Relaxed structures from a DFT study of these cases:
- bis(ethylcyclopentadienyl)ruthenium adsorbed on a full inhibitor layer of bis(dimethylamino)dimethylsilane (bound by SiMe2(NMe2)2 → SiC6H17N2* + ½ H2; 2.0 per nm²) on bare Mo(110)
- the reaction Ru(EtCp)2 → C14H17Ru* + H* (by C-H scission; Ru(EtCp)2 = bis(ethylcyclopentadienyl)ruthenium) at a full inhibitor layer of bis(dimethylamino)dimethylsilane (bound by SiMe2(NMe2)2 → SiC6H17N2* + ½ H2; 2.0 per nm²) on bare Mo(110)
- the reaction Ru(EtCp)2 → Ru(EtCp)* + EtCp* (Ru(EtCp)2 = bis(ethylcyclopentadienyl)ruthenium) at a full inhibitor layer of bis(dimethylamino)dimethylsilane (bound by SiMe2(NMe2)2 → SiC6H17N2* + ½ H2; 2.0 per nm²) on bare Mo(110)
- the reaction [C6H17N2Si]* + Ru(EtCp)2 → EtCp* + [C6H17N2Si]Ru(EtCp)* (Ru(EtCp)2 = bis(ethylcyclopentadienyl)ruthenium) at a full inhibitor layer of bis(dimethylamino)dimethylsilane (bound by SiMe2(NMe2)2 → SiC6H17N2* + ½ H2; 2.0 per nm²) on bare Mo(110)
- bis(ethylcyclopentadienyl)ruthenium adsorbed on a full inhibitor layer of bis(dimethylamino)dimethylsilane (bound by SiMe2(NMe2)2 → SiC6H17N2* + ½ H2; 2.0 per nm²), less one molecule per cell, on bare Mo(110)
- the reaction Ru(EtCp)2 → C14H17Ru* + H* (by C-H scission; Ru(EtCp)2 = bis(ethylcyclopentadienyl)ruthenium) at a full inhibitor layer of bis(dimethylamino)dimethylsilane (bound by SiMe2(NMe2)2 → SiC6H17N2* + ½ H2; 2.0 per nm²), less one molecule per cell, on bare Mo(110)

They can include metastable forms and reference structures, such as a clean host or a free molecule. Learned potentials proposed many of the starting structures, and made any amorphous part.

A slab (C32H69Mo88N6RuSi3), relaxed in r2SCAN+rVV10 with the first 44 atoms held:
199
Lattice="12.9631 0 0 -6.1003 11.8623 0 0 0 30" pbc="T T F"
Mo 6.482 0 6
Mo 9.15 0.539 6
Mo 11.819 1.078 6
Mo 1.525 1.618 6
Mo 4.194 2.157 6
Mo 6.863 2.696 6
Mo 9.532 3.235 6
Mo -0.762 3.774 6
Mo 1.906 4.314 6
Mo 4.575 4.853 6
Mo 7.244 5.392 6
Mo -3.05 5.931 6
Mo -0.381 6.47 6
Mo 2.288 7.01 6
Mo 4.957 7.549 6
Mo 7.625 8.088 6
Mo -2.669 8.627 6
Mo 0 9.166 6
Mo 2.669 9.706 6
Mo 5.338 10.245 6
Mo -4.957 10.784 6
Mo -2.288 11.323 6
Mo 0 0 8.223
Mo 2.669 0.539 8.223
Mo 5.338 1.078 8.223
Mo 8.007 1.618 8.223
Mo 10.676 2.157 8.223
Mo 0.381 2.696 8.223
Mo 3.05 3.235 8.223
Mo 5.719 3.774 8.223
Mo 8.388 4.314 8.223
Mo -1.906 4.853 8.223
Mo 0.763 5.392 8.223
Mo 3.431 5.931 8.223
Mo 6.1 6.47 8.223
Mo 8.769 7.01 8.223
Mo -1.525 7.549 8.223
Mo 1.144 8.088 8.223
Mo 3.813 8.627 8.223
Mo 6.482 9.166 8.223
Mo -3.813 9.706 8.223
Mo -1.144 10.245 8.223
Mo 1.525 10.784 8.223
Mo 4.194 11.323 8.223
Mo 6.856 2.705 10.443
Mo -0.38 6.46 10.447
Mo 2.269 7.018 10.426
Mo 5.357 10.232 10.433
Mo 6.476 0.008 10.461
Mo 9.152 0.546 10.474
Mo 11.803 1.067 10.464
Mo 1.536 1.609 10.469
Mo 4.191 2.144 10.454
Mo 9.523 3.231 10.472
Mo -0.783 3.75 10.464
Mo 1.913 4.335 10.463
Mo 4.573 4.863 10.464
Mo 7.265 5.41 10.466
Mo -3.039 5.936 10.47
Mo 4.94 7.539 10.469
Mo 7.638 8.09 10.482
Mo -2.679 8.621 10.483
Mo -0.004 9.16 10.455
Mo 2.667 9.715 10.458
Mo -4.966 10.799 10.451
Mo -2.285 11.291 10.452
Mo 0.828 5.357 12.533
Mo 5.332 1.083 12.573
Mo 7.967 1.672 12.623
Mo 0.361 2.686 12.566
Mo 3.082 3.224 12.609
Mo 5.657 3.811 12.565
Mo 8.408 4.347 12.585
Mo -1.925 4.822 12.594
Mo 6.105 6.5 12.627
Mo -1.472 7.493 12.6
Mo 1.178 8.069 12.58
Mo 3.808 8.598 12.561
Mo 6.451 9.137 12.572
Mo -1.142 10.308 12.64
Mo 1.525 10.719 12.632
Mo 4.11 11.318 12.626
Mo 6.797 11.803 12.584
Mo 2.627 0.645 12.672
Mo 10.72 2.112 12.726
Mo 3.472 5.925 12.717
Mo 8.733 7.019 12.741
Mo -3.714 9.718 12.684
H -4.603 11.271 13.638
C 2.373 2.009 14.55
H 2.761 3.08 14.562
H 5.148 4.52 14.644
C 4.861 5.611 14.553
H 5.862 6.151 14.628
C 2.95 11.056 14.607
C -2.472 9.864 14.653
H -1.361 10.069 14.712
H 1.839 10.856 14.7
H 1.301 2.2 14.784
H -2.299 5.422 14.791
H 8.836 3.712 14.857
H -0.519 5.307 14.894
H 7.897 9.465 14.944
H 5.516 11.444 14.906
N 7.888 1.832 15.001
H 5.787 1.873 15.031
H 0.827 7.247 14.976
N -1.293 7.263 14.957
H -0.146 0.884 15.059
N 10.811 1.558 15.128
H 1.863 5.001 15.098
H 6.721 8.151 15.134
H 7.08 3.756 15.16
N 8.735 7.507 15.155
H 3.373 10.218 15.159
H -2.892 10.71 15.193
C -1.397 5.842 15.275
H 6.477 0.282 15.415
C 11.843 0.528 15.414
C 8.009 3.236 15.406
H 0.103 8.825 15.361
Si 9.241 0.779 15.503
C -0.004 7.749 15.502
Si -2.65 8.267 15.526
H 4.102 8.478 15.522
C 7.696 8.523 15.463
H 3.683 0.602 15.637
C 6.606 1.355 15.558
H 7.472 5.899 15.632
H -0.787 3.064 15.651
H 10.486 3.53 15.844
C 3.014 1.435 15.865
C 11.188 2.714 15.967
H 9.173 5.588 15.964
C 8.395 6.342 15.998
C 1.88 4.963 16.198
H 3.654 2.207 16.301
H -1.468 5.652 16.359
Si 4.43 5.928 16.376
H 11.936 0.345 16.49
H 8.188 3.345 16.488
H 2.208 3.955 16.484
C 4.516 8.632 16.524
H 7.643 8.713 16.544
H 5.268 9.432 16.458
H 6.53 1.604 16.626
H 0.857 5.086 16.565
H 0.094 7.506 16.569
H -4.172 10.658 16.624
N 2.726 6.011 16.725
C 2.039 1.002 16.923
H 11.243 2.434 17.027
H 4.936 3.57 16.973
H 8.241 6.645 17.041
N 5.098 7.399 16.998
H 3.701 8.995 17.175
C -4.5 11.524 17.17
C 9.171 0.615 17.377
C 5.196 4.543 17.398
H 6.287 4.599 17.425
C -2.546 8.271 17.406
H -1.055 10.61 17.431
H -1.572 8.627 17.738
H 2.222 11.858 17.671
H 6.14 0.037 17.846
H 10.07 0.119 17.754
H -2.681 7.268 17.821
H 9.083 1.572 17.898
C 1.353 1.833 17.875
H -3.294 8.924 17.862
H 1.458 2.901 17.978
C 2.399 6.31 18.111
H 1.153 9.664 18.058
H 1.348 6.616 18.19
C 5.713 7.541 18.297
H 6.538 8.266 18.262
C -0.506 11.055 18.266
C -5.434 11.523 18.251
H 4.833 4.555 18.43
H 3.012 7.131 18.483
H 6.121 6.593 18.647
C 0.508 1.013 18.684
H 7.02 10.661 18.656
H 2.536 5.449 18.789
C 0.486 10.042 18.838
Ru 2.572 0.402 18.975
H 5.004 7.907 19.06
H 5.07 1.92 19.246
H -0.031 9.186 19.278
C -1.458 11.589 19.291
H -0.131 1.355 19.485
H 1.098 10.493 19.622
C 4.524 1.097 19.686
H -2.488 9.762 20.083
C -2.348 10.832 20.121
C 3.57 1.188 20.745
C -3.004 11.731 21.018
H 3.266 2.09 21.252
H -3.732 11.46 21.767

A slab (C32H69Mo88N6RuSi3), relaxed in r2SCAN+rVV10 with the first 44 atoms held:
199
Lattice="12.9631 0 0 -6.1003 11.8623 0 0 0 30" pbc="T T F"
Mo 6.482 0 6
Mo 9.15 0.539 6
Mo 11.819 1.078 6
Mo 1.525 1.618 6
Mo 4.194 2.157 6
Mo 6.863 2.696 6
Mo 9.532 3.235 6
Mo -0.762 3.774 6
Mo 1.906 4.314 6
Mo 4.575 4.853 6
Mo 7.244 5.392 6
Mo -3.05 5.931 6
Mo -0.381 6.47 6
Mo 2.288 7.01 6
Mo 4.957 7.549 6
Mo 7.625 8.088 6
Mo -2.669 8.627 6
Mo 0 9.166 6
Mo 2.669 9.706 6
Mo 5.338 10.245 6
Mo -4.957 10.784 6
Mo -2.288 11.323 6
Mo 0 0 8.223
Mo 2.669 0.539 8.223
Mo 5.338 1.078 8.223
Mo 8.007 1.618 8.223
Mo 10.676 2.157 8.223
Mo 0.381 2.696 8.223
Mo 3.05 3.235 8.223
Mo 5.719 3.774 8.223
Mo 8.388 4.314 8.223
Mo -1.906 4.853 8.223
Mo 0.763 5.392 8.223
Mo 3.431 5.931 8.223
Mo 6.1 6.47 8.223
Mo 8.769 7.01 8.223
Mo -1.525 7.549 8.223
Mo 1.144 8.088 8.223
Mo 3.813 8.627 8.223
Mo 6.482 9.166 8.223
Mo -3.813 9.706 8.223
Mo -1.144 10.245 8.223
Mo 1.525 10.784 8.223
Mo 4.194 11.323 8.223
Mo 4.196 2.161 10.449
Mo 6.862 2.706 10.441
Mo -0.38 6.461 10.44
Mo 2.659 9.725 10.447
Mo 5.344 10.223 10.432
Mo -4.975 10.794 10.433
Mo -2.285 11.304 10.449
Mo 6.48 0.016 10.452
Mo 9.158 0.544 10.48
Mo 11.803 1.078 10.48
Mo 1.532 1.621 10.459
Mo 9.525 3.227 10.477
Mo -0.79 3.754 10.462
Mo 1.911 4.317 10.48
Mo 4.579 4.86 10.479
Mo 7.278 5.405 10.456
Mo -3.041 5.935 10.474
Mo 2.291 7.008 10.46
Mo 4.947 7.543 10.457
Mo 7.636 8.079 10.48
Mo -2.68 8.616 10.476
Mo -0.001 9.155 10.452
Mo 0.821 5.369 12.549
Mo 2.628 0.618 12.57
Mo 5.335 1.1 12.569
Mo 7.969 1.669 12.622
Mo 0.408 2.697 12.626
Mo 5.669 3.798 12.553
Mo 8.399 4.351 12.593
Mo -1.915 4.813 12.592
Mo 6.067 6.481 12.628
Mo -1.485 7.491 12.6
Mo 1.149 8.07 12.58
Mo 3.839 8.561 12.581
Mo 6.497 9.179 12.551
Mo -1.139 10.318 12.609
Mo 1.529 10.723 12.617
Mo 4.111 11.294 12.646
Mo 6.773 11.796 12.566
Mo 10.727 2.119 12.745
Mo 3.081 3.238 12.702
Mo 3.407 5.92 12.745
Mo -3.723 9.704 12.658
Mo 8.726 7.039 12.751
H -4.595 11.232 13.544
C 2.15 2.138 14.448
H 2.112 1.003 14.478
C 4.392 7.026 14.495
H 1.051 2.394 14.615
H 5.539 6.899 14.552
H 4.266 8.161 14.552
C -2.481 9.956 14.607
C 2.93 11.047 14.621
H -1.38 10.21 14.678
H 1.813 10.863 14.68
H 8.737 3.702 14.873
H -2.194 5.465 14.857
H 5.728 1.805 15.021
N 7.827 1.805 15.005
H 0.844 7.341 14.964
N -1.273 7.356 14.958
H 5.546 11.5 14.97
H 6.971 3.719 15.102
H -0.425 5.434 15.066
H 7.996 9.588 15.089
H -2.937 10.803 15.12
N 10.76 1.573 15.185
N 8.777 7.596 15.181
H 6.786 8.298 15.193
H 0.119 8.954 15.18
H 3.31 10.192 15.185
H -0.176 0.967 15.255
H 6.444 0.218 15.376
C 7.897 3.216 15.395
C -1.344 5.95 15.364
C 0.017 7.9 15.439
C 11.806 0.571 15.525
Si 9.192 0.773 15.524
C 6.551 1.29 15.546
Si -2.616 8.379 15.517
C 7.767 8.621 15.542
H -0.898 3.121 15.731
H 7.444 6.061 15.679
H 3.834 2.052 15.778
C 2.805 2.412 15.823
H 10.362 3.554 15.838
H 4.893 4.374 15.794
H 1.816 5.201 15.831
H 9.137 5.604 15.823
C 11.074 2.756 16.012
H 2.853 3.478 16.015
C 8.431 6.409 15.989
H 4.998 9.488 15.951
Si 4.221 6.675 16.342
H 8.031 3.347 16.482
H -1.475 5.827 16.452
H 0.129 7.776 16.522
H 11.825 0.357 16.602
H 6.459 1.508 16.619
H 7.712 8.737 16.632
C 4.955 4.987 16.698
C 2.089 1.717 16.943
C 1.791 5.583 16.858
H -3.143 11.512 16.886
H 6.006 5.06 16.985
N 2.595 6.781 16.974
C 5.085 9.26 17.015
H 11.085 2.502 17.081
H 0.747 5.796 17.112
H 8.4 6.653 17.06
N 5.172 7.835 17.235
C 2.24 0.336 17.311
C 9.047 0.624 17.397
C -2.458 8.543 17.387
H 5.994 9.76 17.377
H 4.423 4.46 17.493
H 2.133 4.791 17.542
H 4.236 9.735 17.534
H -1.578 9.145 17.629
H 2.145 11.787 17.651
C 1.06 2.256 17.787
H 0.696 3.271 17.763
H -3.322 9.058 17.815
H 9.963 0.24 17.852
H 8.816 1.577 17.883
H -2.356 7.585 17.904
C 2.375 7.413 18.262
H 2.925 8.348 18.341
C 1.321 0.035 18.366
H 1.308 7.64 18.388
H -0.41 11.721 18.388
H 5.382 2.606 18.503
C 5.645 7.534 18.57
C 0.592 1.229 18.663
H 5.663 6.458 18.749
H 6.668 7.915 18.711
H -4.894 10.943 18.861
Ru 2.714 1.56 19.028
H 2.664 6.773 19.115
C 4.734 2.305 19.315
H -0.175 1.336 19.417
H 5.022 7.992 19.354
C -0.645 11.657 19.456
H -1.241 10.749 19.588
H 3.661 4.205 19.843
C 4.635 0.98 19.853
C 3.822 3.152 20.021
H 1.231 10.678 19.968
H 7.369 0.575 20.128
C 0.647 11.551 20.269
C 3.664 1.024 20.907
C 3.16 2.357 21.009
H 0.427 11.463 21.334
H 3.359 0.181 21.511
H 2.411 2.704 21.704

A slab (C18H51Mo88N6Si3), relaxed in r2SCAN+rVV10 with the first 44 atoms held:
166
Lattice="12.9631 0 0 -6.1003 11.8623 0 0 0 27.5" pbc="T T F"
Mo 6.482 0 6
Mo 9.15 0.539 6
Mo 11.819 1.078 6
Mo 1.525 1.618 6
Mo 4.194 2.157 6
Mo 6.863 2.696 6
Mo 9.532 3.235 6
Mo -0.762 3.774 6
Mo 1.906 4.314 6
Mo 4.575 4.853 6
Mo 7.244 5.392 6
Mo -3.05 5.931 6
Mo -0.381 6.47 6
Mo 2.288 7.01 6
Mo 4.957 7.549 6
Mo 7.625 8.088 6
Mo -2.669 8.627 6
Mo 0 9.166 6
Mo 2.669 9.706 6
Mo 5.338 10.245 6
Mo -4.957 10.784 6
Mo -2.288 11.323 6
Mo 0 0 8.223
Mo 2.669 0.539 8.223
Mo 5.338 1.078 8.223
Mo 8.007 1.618 8.223
Mo 10.676 2.157 8.223
Mo 0.381 2.696 8.223
Mo 3.05 3.235 8.223
Mo 5.719 3.774 8.223
Mo 8.388 4.314 8.223
Mo -1.906 4.853 8.223
Mo 0.763 5.392 8.223
Mo 3.431 5.931 8.223
Mo 6.1 6.47 8.223
Mo 8.769 7.01 8.223
Mo -1.525 7.549 8.223
Mo 1.144 8.088 8.223
Mo 3.813 8.627 8.223
Mo 6.482 9.166 8.223
Mo -3.813 9.706 8.223
Mo -1.144 10.245 8.223
Mo 1.525 10.784 8.223
Mo 4.194 11.323 8.223
Mo 4.195 2.159 10.443
Mo 6.863 2.704 10.45
Mo -0.383 6.466 10.438
Mo 5.353 10.23 10.441
Mo -4.973 10.796 10.438
Mo 6.487 0.008 10.456
Mo 9.161 0.546 10.481
Mo 11.808 1.071 10.475
Mo 1.531 1.612 10.457
Mo 9.525 3.228 10.472
Mo -0.785 3.76 10.459
Mo 1.906 4.317 10.455
Mo 4.583 4.859 10.468
Mo 7.278 5.405 10.459
Mo -3.045 5.941 10.477
Mo 2.285 7.012 10.459
Mo 4.943 7.544 10.463
Mo 7.631 8.084 10.484
Mo -2.678 8.623 10.475
Mo 0.002 9.159 10.46
Mo 2.668 9.724 10.453
Mo -2.279 11.316 10.454
Mo 5.673 3.793 12.548
Mo 0 0.001 12.581
Mo 2.676 0.577 12.573
Mo 5.322 1.1 12.584
Mo 7.975 1.656 12.631
Mo 0.399 2.709 12.572
Mo 3.057 3.24 12.606
Mo 8.405 4.353 12.599
Mo -1.922 4.823 12.587
Mo 0.798 5.359 12.554
Mo 6.064 6.489 12.627
Mo -1.498 7.515 12.626
Mo 1.139 8.064 12.576
Mo 3.845 8.562 12.591
Mo 6.518 9.222 12.563
Mo -3.746 9.723 12.618
Mo -1.148 10.322 12.621
Mo 1.537 10.73 12.63
Mo 4.136 11.298 12.631
Mo 10.731 2.121 12.728
Mo 3.404 5.902 12.692
Mo 8.706 7.059 12.751
C 4.344 6.885 14.479
H 5.488 6.813 14.577
H 4.134 7.991 14.626
C -2.628 10.09 14.6
C 3.009 11.055 14.608
H -1.532 10.36 14.694
H 1.894 10.874 14.695
H 8.904 3.679 14.845
H -2.275 5.579 14.93
N 7.932 1.816 15.02
N -1.36 7.475 14.992
H 7.808 9.62 14.987
H 5.636 11.491 14.951
H -0.063 0.978 15.061
H 5.825 1.845 15.138
H 7.137 3.756 15.056
H -0.513 5.562 15.112
H 0.756 7.454 15.063
H -3.101 10.928 15.131
N 10.873 1.581 15.152
N 8.672 7.671 15.185
H 6.648 8.289 15.179
H 3.413 10.2 15.158
H 0.032 9.071 15.267
C 11.942 0.589 15.441
C 8.045 3.234 15.373
C -1.428 6.074 15.424
H 6.542 0.258 15.458
Si 9.304 0.78 15.512
H 1.961 4.45 15.472
C -0.081 8.015 15.513
Si -2.734 8.498 15.511
C 7.62 8.671 15.501
C 6.668 1.328 15.622
H -0.745 3.115 15.63
H 4.694 3.943 15.562
H 7.354 6.143 15.746
H 10.529 3.576 15.81
H 9.051 5.689 15.858
C 11.234 2.767 15.958
C 8.348 6.497 16.023
Si 4.072 6.234 16.233
H 4.652 9.128 16.226
C 4.899 4.57 16.437
H 12.048 0.422 16.524
H 8.174 3.39 16.458
H 5.978 4.664 16.547
C 1.787 4.771 16.505
H -1.531 5.976 16.518
H -0.009 7.874 16.599
H 7.562 8.85 16.584
H 6.633 1.548 16.698
H 0.705 4.849 16.654
N 2.419 6.055 16.765
H 11.282 2.52 17.028
H 8.339 6.759 17.09
H 2.146 3.975 17.18
H 4.517 4.043 17.316
N 4.888 7.342 17.309
C 4.736 8.778 17.256
C 9.218 0.587 17.382
C -2.599 8.689 17.379
H -1.735 9.309 17.628
H 5.616 9.269 17.694
H 2.26 11.83 17.655
H 10.109 0.082 17.765
H 3.858 9.149 17.812
H -3.479 9.193 17.786
H 9.125 1.538 17.914
H -2.489 7.739 17.911
C 2.047 6.554 18.076
H 0.954 6.621 18.155
H 2.456 7.549 18.249
C 5.315 6.91 18.625
H 5.419 5.826 18.666
H 2.383 5.898 18.898
H 6.29 7.352 18.873
H 4.613 7.21 19.419

A slab (C32H69Mo88N6RuSi3), relaxed in r2SCAN+rVV10 with the first 44 atoms held:
199
Lattice="12.9631 0 0 -6.1003 11.8623 0 0 0 30" pbc="T T F"
Mo 6.482 0 6
Mo 9.15 0.539 6
Mo 11.819 1.078 6
Mo 1.525 1.618 6
Mo 4.194 2.157 6
Mo 6.863 2.696 6
Mo 9.532 3.235 6
Mo -0.762 3.774 6
Mo 1.906 4.314 6
Mo 4.575 4.853 6
Mo 7.244 5.392 6
Mo -3.05 5.931 6
Mo -0.381 6.47 6
Mo 2.288 7.01 6
Mo 4.957 7.549 6
Mo 7.625 8.088 6
Mo -2.669 8.627 6
Mo 0 9.166 6
Mo 2.669 9.706 6
Mo 5.338 10.245 6
Mo -4.957 10.784 6
Mo -2.288 11.323 6
Mo 0 0 8.223
Mo 2.669 0.539 8.223
Mo 5.338 1.078 8.223
Mo 8.007 1.618 8.223
Mo 10.676 2.157 8.223
Mo 0.381 2.696 8.223
Mo 3.05 3.235 8.223
Mo 5.719 3.774 8.223
Mo 8.388 4.314 8.223
Mo -1.906 4.853 8.223
Mo 0.763 5.392 8.223
Mo 3.431 5.931 8.223
Mo 6.1 6.47 8.223
Mo 8.769 7.01 8.223
Mo -1.525 7.549 8.223
Mo 1.144 8.088 8.223
Mo 3.813 8.627 8.223
Mo 6.482 9.166 8.223
Mo -3.813 9.706 8.223
Mo -1.144 10.245 8.223
Mo 1.525 10.784 8.223
Mo 4.194 11.323 8.223
Mo 9.139 0.54 10.439
Mo 1.505 1.602 10.442
Mo 4.166 2.141 10.449
Mo 6.847 2.712 10.435
Mo -0.781 3.791 10.403
Mo 4.577 4.86 10.438
Mo 7.648 8.078 10.417
Mo -2.281 11.299 10.444
Mo 6.501 0.024 10.468
Mo 11.799 1.071 10.471
Mo 9.507 3.214 10.482
Mo 1.923 4.336 10.469
Mo 7.252 5.4 10.451
Mo -3.018 5.947 10.489
Mo -0.366 6.468 10.464
Mo 2.303 7.019 10.452
Mo 4.945 7.537 10.483
Mo -2.671 8.619 10.454
Mo -0.012 9.137 10.485
Mo 2.684 9.716 10.488
Mo 5.371 10.254 10.491
Mo -4.966 10.793 10.478
Mo 0.361 2.67 12.544
Mo 5.725 3.746 12.521
Mo 0.762 5.372 12.507
Mo 6.071 6.423 12.54
Mo 5.324 1.055 12.554
Mo 10.664 2.163 12.557
Mo 3.051 3.252 12.563
Mo 8.417 4.328 12.573
Mo -1.887 4.822 12.556
Mo 8.746 6.955 12.618
Mo 1.214 8.112 12.623
Mo 3.8 8.611 12.637
Mo -3.795 9.661 12.559
Mo -1.099 10.271 12.609
Mo 1.486 10.777 12.611
Mo 2.709 0.528 12.689
Mo 6.541 9.112 12.652
Mo 4.209 11.374 12.727
Mo 7.978 1.616 12.822
Mo -1.529 7.556 12.814
Mo -0.014 0.03 12.896
Mo 3.425 5.841 12.865
C 2.024 2.105 14.339
C -2.276 9.252 14.361
C 2.503 11.835 14.382
H 1.247 7.038 14.49
H -3.322 9.647 14.549
Ru 5.384 9.9 14.507
C 0.55 1.781 14.555
H -1.635 10.169 14.608
H 1.896 10.888 14.616
H 2.385 3.102 14.667
H 8.757 6.206 14.732
H 3.563 11.485 14.651
H 5.597 3.524 14.771
C 2.762 0.965 14.927
H 7.571 4.564 14.887
H 8.164 7.909 14.909
H 5.466 1.747 14.973
H -0.119 2.541 14.963
H -0.048 5.055 15.039
H 0.577 8.652 15.031
N 7.431 2.497 15.091
H 4.361 5.232 15.136
N -0.793 7.03 15.066
C 0.503 0.458 15.178
H 9.132 3.745 15.181
C 3.278 5.42 15.187
C 0.564 7.569 15.21
H 10.87 1.611 15.297
C 5.995 2.642 15.311
H -1.802 5.196 15.271
H 3.162 6.51 15.259
H 5.412 7.158 15.337
H 3.007 8.425 15.274
H 3.749 1.067 15.355
C 1.832 0.053 15.467
C 8.075 3.759 15.45
C -0.835 5.644 15.53
C 8.494 7.017 15.459
H 12.643 0.143 15.801
Si 8.143 1.036 15.819
Si -1.975 8.131 15.807
C 5.179 8.102 15.805
C 3.912 8.772 15.753
H 7.625 6.651 16.012
H 1.007 7.346 16.192
H -0.027 11.654 16.185
C 10.705 1.988 16.313
H 10.734 3.089 16.282
H 5.732 2.824 16.361
N -3.382 7.32 16.357
H -2.924 10.542 16.376
H 7.972 4 16.516
H 0.679 3.579 16.613
H -0.685 5.574 16.616
C 3.996 9.904 16.607
H -4.625 10.148 16.614
C -3.907 10.968 16.56
C 6.02 8.855 16.664
N 9.457 1.484 16.841
H 2.029 2.472 16.801
H 5.648 5.582 16.766
H 3.2 10.596 16.82
C 6.828 0.211 16.86
H 11.551 1.67 16.934
Si 2.82 4.832 16.91
H 7.031 8.6 16.947
C 1.614 3.416 17.149
H -0.48 9.672 17.066
C 5.28 9.945 17.186
H 9.761 5.425 17.323
C -1.164 8.865 17.328
H 1.153 11.249 17.439
H 6.316 0.882 17.554
C 9.603 6.49 17.55
N 4.296 4.267 17.692
C 5.507 5.06 17.712
H 3.812 7.319 17.739
H 3.114 0.555 17.888
H 6.379 4.41 17.876
N 2.082 6.119 17.872
H -0.574 8.111 17.855
C -3.825 11.716 17.9
H 11.813 0.036 17.972
H -1.905 9.263 18.022
H 1.368 0.424 18.099
H 8.65 6.576 18.087
C 9.241 1.917 18.209
H 1.365 3.3 18.205
H -2.564 6.806 18.225
H 9.187 3.015 18.294
C 5.722 10.85 18.288
H 0.262 5.197 18.43
C 2.964 7.15 18.399
H 5.519 5.813 18.515
H 2.433 8.106 18.501
H 6.756 10.614 18.547
H 8.319 1.5 18.615
H -3.668 11.017 18.726
H 10.07 1.584 18.846
C 1.034 5.849 18.838
H 3.337 2.831 18.901
C 4.204 3.488 18.914
H 5.097 2.855 19.023
H 0.554 6.79 19.137
H 3.803 10.953 19.302
H 3.353 6.882 19.396
C 4.84 10.699 19.53
H 4.147 4.116 19.819
H 1.411 5.383 19.765
H 4.855 9.668 19.89
H 5.182 11.352 20.337
